ScNi2Ga7 (I4/mmm)

ScNi2Ga7 was modelled from ScPt2Ga7 (I4/mmm; itself a constructed crystal) by replacing Pt by Ni.

Method
The geometry is from r2SCAN (VASP, 450 eV cutoff) under symmetry constraints. Values from the machine-learned potential SevenNet-0 follow a separate relaxation.

Computing times, on virtual CPUs of a shared Intel Xeon server
Method | k-points | One run
r2SCAN (VASP) | 8×8×8 | not given
r2SCAN (GPAW) | 8×8×8 | 14 min on 8 CPUs
SevenNet-0 | n/a | under 1 s on 1 CPU
PBEsol+DMFT (w2dynamics) | 8×8×8 | not given
One run is the wall time to compute the 10-atom cell from scratch, at fixed geometry with those k-points, plus any analysis of its bands, orbitals and charges, which differs between methods. DMFT's k-points and times are for primitive cells, which can have fewer atoms, and one run covers its bands and all the iterations of its loop.

The properties listed below are for a state with no moment on Ni. The density of states is a broadened average over interpolated bands, and can be 20% or more from the value at the Fermi level itself.

Structure
{"space_group": "I4/mmm (No. 139)", "abc_angstrom": [4.057, 4.057, 18.934], "angles": [90, 90, 90], "sites": [["Sc", "2a", 0, 0, 0], ["Ga", "2b", 0, 0, 0.5], ["Ga", "4d", 0, 0.5, 0.25], ["Ga", "8g", 0, 0.5, 0.1072], ["Ni", "4e", 0, 0, 0.1718]]}

Stability
At 0 K, SevenNet-0 finds it unstable, with imaginary vibration in a supercell of 40 atoms (down to 32i cm⁻¹).

Properties
Property | r2SCAN | SevenNet-0
Formation energy (eV/atom) | −0.456 | −0.425
Volume per atom (Å³) | 15.58 | 16.15
Bulk modulus (GPa) | n/a | 80
Density of states at E_F (states/eV per atom) | 0.26 | n/a

It has no band gap in r2SCAN. Dynamical mean-field theory (PBEsol+DMFT in w2dynamics; U = 8.5 eV and J = 0.93 eV on Ni d) describes the paramagnet at 600 K. Such results depend on U and J. The paramagnet is a Fermi liquid. It has a mass enhancement of 1.1 and no large unscreened d moment.